Relaxed crystal structures

CsPb2Ta3O10 (P4/mmm), relaxed in r2SCAN:
{"group": "P4/mmm", "cell": {"a": 3.952, "c": 15.506}, "sites": [["Cs", "1a", 0, 0, 0], ["Pb", "2g", 0, 0, 0.3548], ["Ta", "1d", 0.5, 0.5, 0.5], ["Ta", "2h", 0.5, 0.5, 0.2181], ["O", "2e", 0, 0.5, 0.5], ["O", "2h", 0.5, 0.5, 0.104], ["O", "2h", 0.5, 0.5, 0.3723], ["O", "4i", 0, 0.5, 0.2421]]}

CsPb2Ta3O10 (Amm2), relaxed in r2SCAN:
{"group": "Amm2", "cell": {"a": 15.553, "b": 5.583, "c": 5.604}, "sites": [["Cs", "2a", 0, 0, 0], ["Pb", "4c", 0.355, 0, 0.0317], ["Ta", "2b", 0.5, 0, 0.5037], ["Ta", "4c", 0.2168, 0, 0.4996], ["O", "4e", 0.5, 0.2442, 0.2304], ["O", "4c", 0.1032, 0, 0.4985], ["O", "4c", 0.3729, 0, 0.4733], ["O", "8f", 0.2409, 0.2461, 0.2392]]}

CsSn2Ta3O10 (Amm2), relaxed in PBE:
{"group": "Amm2", "cell": {"a": 15.769, "b": 5.61, "c": 5.678}, "sites": [["Cs", "2a", 0, 0, 0], ["Sn", "4c", 0.3548, 0, 0.0628], ["Ta", "2b", 0.5, 0, 0.5008], ["Ta", "4c", 0.2182, 0, 0.4946], ["O", "4e", 0.5, 0.2421, 0.2154], ["O", "4c", 0.1053, 0, 0.4947], ["O", "4c", 0.3738, 0, 0.4485], ["O", "8f", 0.2417, 0.2393, 0.2205]]}

TlBa2Ta3O10 (P4/mmm), relaxed in r2SCAN:
{"group": "P4/mmm", "cell": {"a": 3.947, "c": 15.712}, "sites": [["Tl", "1a", 0, 0, 0], ["Ba", "2g", 0, 0, 0.3541], ["Ta", "1d", 0.5, 0.5, 0.5], ["Ta", "2h", 0.5, 0.5, 0.2051], ["O", "2e", 0, 0.5, 0.5], ["O", "2h", 0.5, 0.5, 0.0927], ["O", "2h", 0.5, 0.5, 0.3744], ["O", "4i", 0, 0.5, 0.2309]]}

RbPb2Ta3O10 (Amm2), relaxed in r2SCAN:
{"group": "Amm2", "cell": {"a": 15.401, "b": 5.566, "c": 5.588}, "sites": [["Rb", "2a", 0, 0, 0], ["Pb", "4c", 0.3531, 0, 0.0288], ["Ta", "2b", 0.5, 0, 0.4998], ["Ta", "4c", 0.2124, 0, 0.4963], ["O", "4e", 0.5, 0.2436, 0.2267], ["O", "4c", 0.0976, 0, 0.4956], ["O", "4c", 0.3714, 0, 0.4702], ["O", "8f", 0.2371, 0.246, 0.2361]]}

FrPb2Ta3O10 (Amm2), relaxed in r2SCAN:
{"group": "Amm2", "cell": {"a": 15.652, "b": 5.592, "c": 5.612}, "sites": [["Fr", "2a", 0, 0, 0], ["Pb", "4c", 0.3561, 0, 0.0313], ["Ta", "2b", 0.5, 0, 0.5036], ["Ta", "4c", 0.2194, 0, 0.4995], ["O", "4e", 0.5, 0.2442, 0.2299], ["O", "4c", 0.1065, 0, 0.4983], ["O", "4c", 0.3738, 0, 0.473], ["O", "8f", 0.243, 0.2462, 0.2388]]}
